Relaxed crystal structures

Ta3N5 (Cmcm), relaxed in PBEsol:
{"group": "Cmcm", "cell": {"a": 3.878, "b": 10.215, "c": 10.237}, "sites": [["Ta", "4c", 0, 0.1988, 0.25], ["Ta", "8f", 0, 0.1337, 0.5593], ["N", "4c", 0, 0.7642, 0.25], ["N", "8f", 0, 0.047, 0.1199], ["N", "8f", 0, 0.3087, 0.0733]]}

BiTa5N4 (P-6m2), relaxed in r2SCAN:
{"group": "P-6m2", "cell": {"a": 2.967, "c": 17.53}, "sites": [["Ta", "1a", 0, 0, 0], ["Ta", "2g", 0, 0, 0.1642], ["Ta", "2g", 0, 0, 0.3281], ["N", "2h", "1/3", "2/3", 0.082], ["N", "2h", "1/3", "2/3", 0.2446], ["Bi", "1f", "2/3", "1/3", 0.5]]}

CuTa15Si6N24 (P-62m), relaxed in r2SCAN:
{"group": "P-62m", "cell": {"a": 5.098, "c": 22.402}, "sites": [["Ta", "3f", 0.3333, 0, 0], ["Ta", "6i", 0.3334, 0, 0.1289], ["Ta", "6i", 0.3339, 0, 0.2574], ["N", "6i", 0.6667, 0, 0.0642], ["N", "6i", 0.6669, 0, 0.1921], ["N", "6i", 0.6688, 0, 0.314], ["Si", "6i", 0.6601, 0, 0.3895], ["N", "4h", "1/3", "2/3", 0.4136], ["N", "2e", 0, 0, 0.4154], ["Cu", "1b", 0, 0, 0.5]]}

ZnTa15Si6N24 (P-62m), relaxed in r2SCAN:
{"group": "P-62m", "cell": {"a": 5.097, "c": 22.494}, "sites": [["Ta", "3f", 0.3333, 0, 0], ["Ta", "6i", 0.3334, 0, 0.1283], ["Ta", "6i", 0.3339, 0, 0.2563], ["N", "6i", 0.6667, 0, 0.064], ["N", "6i", 0.667, 0, 0.1915], ["N", "6i", 0.67, 0, 0.3135], ["Si", "6i", 0.6555, 0, 0.3871], ["N", "4h", "1/3", "2/3", 0.4142], ["N", "2e", 0, 0, 0.4161], ["Zn", "1b", 0, 0, 0.5]]}

ZnTa27WSi8N40 (P-6m2), relaxed in r2SCAN:
{"group": "P-6m2", "cell": {"a": 5.876, "c": 28.239}, "sites": [["W", "1a", 0, 0, 0], ["Ta", "3j", 0.4993, 0.5007, 0], ["Ta", "2g", 0, 0, 0.1018], ["Ta", "6n", 0.5004, 0.4996, 0.102], ["Ta", "2g", 0, 0, 0.2042], ["Ta", "6n", 0.5, 0.5, 0.2042], ["Ta", "2g", 0, 0, 0.3065], ["Ta", "6n", 0.5003, 0.4997, 0.3061], ["N", "2i", "2/3", "1/3", 0.0504], ["N", "6n", 0.1661, 0.8339, 0.05], ["N", "2i", "2/3", "1/3", 0.1523], ["N", "6n", 0.1664, 0.8336, 0.1522], ["N", "2i", "2/3", "1/3", 0.254], ["N", "6n", 0.1665, 0.8335, 0.2541], ["N", "2i", "2/3", "1/3", 0.3514], ["N", "6n", 0.1687, 0.8313, 0.3515], ["Si", "2i", "2/3", "1/3", 0.4111], ["Si", "6n", 0.1613, 0.8387, 0.4106], ["N", "6n", 0.8333, 0.1667, 0.4312], ["N", "2h", "1/3", "2/3", 0.4333], ["Zn", "1d", "1/3", "2/3", 0.5]]}

ZnTa27WSi8N40 (P3m1), relaxed in r2SCAN:
{"group": "P3m1", "cell": {"a": 5.874, "c": 28.227}, "sites": [["Ta", "1a", 0, 0, 0], ["Ta", "3d", 0.5, 0.5, 0], ["Ta", "1a", 0, 0, 0.1022], ["Ta", "3d", 0.5, 0.5, 0.1022], ["Ta", "1a", 0, 0, 0.2046], ["Ta", "3d", 0.5004, 0.4996, 0.2044], ["W", "1a", 0, 0, 0.3059], ["Ta", "3d", 0.4996, 0.5004, 0.3063], ["Ta", "1a", 0, 0, 0.8978], ["Ta", "3d", 0.5, 0.5, 0.8978], ["Ta", "1a", 0, 0, 0.7954], ["Ta", "3d", 0.5, 0.5, 0.7955], ["Ta", "1a", 0, 0, 0.6931], ["Ta", "3d", 0.5003, 0.4997, 0.6935], ["N", "1c", "2/3", "1/3", 0.0512], ["N", "3d", 0.1667, 0.8333, 0.0512], ["N", "1c", "2/3", "1/3", 0.1533], ["N", "3d", 0.1664, 0.8336, 0.1534], ["N", "1c", "2/3", "1/3", 0.2549], ["N", "3d", 0.1665, 0.8335, 0.2554], ["N", "1c", "2/3", "1/3", 0.3515], ["N", "3d", 0.1668, 0.8332, 0.3512], ["N", "1c", "2/3", "1/3", 0.9491], ["N", "3d", 0.1667, 0.8333, 0.9491], ["N", "1c", "2/3", "1/3", 0.847], ["N", "3d", 0.1666, 0.8334, 0.847], ["N", "1c", "2/3", "1/3", 0.7453], ["N", "3d", 0.1665, 0.8335, 0.7452], ["N", "1c", "2/3", "1/3", 0.6481], ["N", "3d", 0.1687, 0.8313, 0.648], ["Si", "1c", "2/3", "1/3", 0.4111], ["Si", "3d", 0.1611, 0.8389, 0.4105], ["Si", "1c", "2/3", "1/3", 0.5885], ["Si", "3d", 0.1611, 0.8389, 0.589], ["N", "3d", 0.8335, 0.1665, 0.431], ["N", "1b", "1/3", "2/3", 0.4325], ["N", "3d", 0.8333, 0.1667, 0.5682], ["N", "1b", "1/3", "2/3", 0.5663], ["Zn", "1b", "1/3", "2/3", 0.4998]]}

ZnTa27WSi8N40 (R3m), relaxed in r2SCAN:
{"group": "R3m", "cell": {"a": 5.872, "c": 83.625}, "sites": [["Ta", "3a", 0, 0, 0], ["Ta", "9b", 0.5, 0.5, 0], ["Ta", "3a", 0, 0, 0.0345], ["Ta", "9b", 0.5, 0.5, 0.0345], ["Ta", "3a", 0, 0, 0.069], ["Ta", "9b", 0.5, 0.5, 0.0691], ["Ta", "3a", 0, 0, 0.1033], ["Ta", "9b", 0.5005, 0.4995, 0.1036], ["Ta", "3a", 0, 0, 0.9655], ["Ta", "9b", 0.5, 0.5, 0.9655], ["Ta", "3a", 0, 0, 0.9309], ["Ta", "9b", 0.5004, 0.4996, 0.931], ["W", "3a", 0, 0, 0.8968], ["Ta", "9b", 0.4996, 0.5004, 0.8966], ["N", "3a", 0, 0, 0.6839], ["N", "9b", 0.1667, 0.8333, 0.0172], ["N", "3a", 0, 0, 0.7183], ["N", "9b", 0.1667, 0.8333, 0.0517], ["N", "3a", 0, 0, 0.7528], ["N", "9b", 0.1669, 0.8331, 0.086], ["N", "3a", 0, 0, 0.7865], ["N", "9b", 0.1654, 0.8346, 0.1186], ["N", "3a", 0, 0, 0.6494], ["N", "9b", 0.1667, 0.8333, 0.9827], ["N", "3a", 0, 0, 0.6149], ["N", "9b", 0.1665, 0.8335, 0.9482], ["N", "3a", 0, 0, 0.5807], ["N", "9b", 0.1665, 0.8335, 0.9138], ["N", "3a", 0, 0, 0.5481], ["N", "9b", 0.1665, 0.8335, 0.8815], ["Si", "3a", 0, 0, 0.8067], ["Si", "9b", 0.1698, 0.8302, 0.1383], ["Si", "3a", 0, 0, 0.5278], ["Si", "9b", 0.162, 0.838, 0.8614], ["N", "9b", 0.839, 0.161, 0.1465], ["N", "3a", 0, 0, 0.4787], ["N", "9b", 0.8336, 0.1664, 0.8546], ["N", "3a", 0, 0, 0.1875], ["Zn", "3a", 0, 0, 0.1642]]}

CdTa27WSi8N40 (R3m), relaxed in r2SCAN:
{"group": "R3m", "cell": {"a": 5.872, "c": 85.177}, "sites": [["Ta", "3a", 0, 0, 0], ["Ta", "9b", 0.5, 0.5, 0], ["Ta", "3a", 0, 0, 0.0339], ["Ta", "9b", 0.5, 0.5, 0.0339], ["Ta", "3a", 0, 0, 0.0677], ["Ta", "9b", 0.5, 0.5, 0.0678], ["Ta", "3a", 0, 0, 0.1014], ["Ta", "9b", 0.5004, 0.4996, 0.1017], ["Ta", "3a", 0, 0, 0.9661], ["Ta", "9b", 0.5, 0.5, 0.9661], ["Ta", "3a", 0, 0, 0.9322], ["Ta", "9b", 0.5004, 0.4996, 0.9322], ["W", "3a", 0, 0, 0.8987], ["Ta", "9b", 0.4996, 0.5004, 0.8985], ["N", "3a", 0, 0, 0.6835], ["N", "9b", 0.1667, 0.8333, 0.0169], ["N", "3a", 0, 0, 0.7174], ["N", "9b", 0.1667, 0.8333, 0.0507], ["N", "3a", 0, 0, 0.7512], ["N", "9b", 0.1668, 0.8332, 0.0844], ["N", "3a", 0, 0, 0.7841], ["N", "9b", 0.1657, 0.8343, 0.1165], ["N", "3a", 0, 0, 0.6497], ["N", "9b", 0.1667, 0.8333, 0.9831], ["N", "3a", 0, 0, 0.6159], ["N", "9b", 0.1665, 0.8335, 0.9492], ["N", "3a", 0, 0, 0.5822], ["N", "9b", 0.1665, 0.8335, 0.9154], ["N", "3a", 0, 0, 0.5502], ["N", "9b", 0.1661, 0.8339, 0.8837], ["Si", "3a", 0, 0, 0.8039], ["Si", "9b", 0.1693, 0.8307, 0.1359], ["Si", "3a", 0, 0, 0.5304], ["Si", "9b", 0.1624, 0.8376, 0.8639], ["N", "9b", 0.8372, 0.1628, 0.1437], ["N", "3a", 0, 0, 0.4762], ["N", "9b", 0.8336, 0.1664, 0.8571], ["N", "3a", 0, 0, 0.1904], ["Cd", "3a", 0, 0, 0.1647]]}

CdTa27WSi8N40 (P3m1), relaxed in r2SCAN:
{"group": "P3m1", "cell": {"a": 5.87, "c": 28.252}, "sites": [["Ta", "1a", 0, 0, 0], ["Ta", "3d", 0.5, 0.5, 0], ["Ta", "1a", 0, 0, 0.1021], ["Ta", "3d", 0.5, 0.5, 0.1021], ["Ta", "1a", 0, 0, 0.2043], ["Ta", "3d", 0.5004, 0.4996, 0.2043], ["W", "1a", 0, 0, 0.3051], ["Ta", "3d", 0.4997, 0.5003, 0.3063], ["Ta", "1a", 0, 0, 0.8979], ["Ta", "3d", 0.5, 0.5, 0.8979], ["Ta", "1a", 0, 0, 0.7957], ["Ta", "3d", 0.5, 0.5, 0.7956], ["Ta", "1a", 0, 0, 0.6941], ["Ta", "3d", 0.5003, 0.4997, 0.6934], ["N", "1c", "2/3", "1/3", 0.0511], ["N", "3d", 0.1667, 0.8333, 0.0511], ["N", "1c", "2/3", "1/3", 0.1532], ["N", "3d", 0.1665, 0.8335, 0.1532], ["N", "1c", "2/3", "1/3", 0.2549], ["N", "3d", 0.1667, 0.8333, 0.2551], ["N", "1c", "2/3", "1/3", 0.3531], ["N", "3d", 0.1639, 0.8361, 0.3504], ["N", "1c", "2/3", "1/3", 0.9491], ["N", "3d", 0.1667, 0.8333, 0.9491], ["N", "1c", "2/3", "1/3", 0.8471], ["N", "3d", 0.1667, 0.8333, 0.8471], ["N", "1c", "2/3", "1/3", 0.7453], ["N", "3d", 0.1668, 0.8332, 0.7455], ["N", "1c", "2/3", "1/3", 0.6463], ["N", "3d", 0.1658, 0.8342, 0.6488], ["Si", "1c", "2/3", "1/3", 0.4129], ["Si", "3d", 0.1681, 0.8319, 0.4096], ["Si", "1c", "2/3", "1/3", 0.5865], ["Si", "3d", 0.1689, 0.8311, 0.5899], ["N", "3d", 0.8367, 0.1633, 0.4321], ["N", "1b", "1/3", "2/3", 0.4288], ["N", "3d", 0.8368, 0.1632, 0.567], ["N", "1b", "1/3", "2/3", 0.5693], ["Cd", "1a", 0, 0, 0.5009]]}
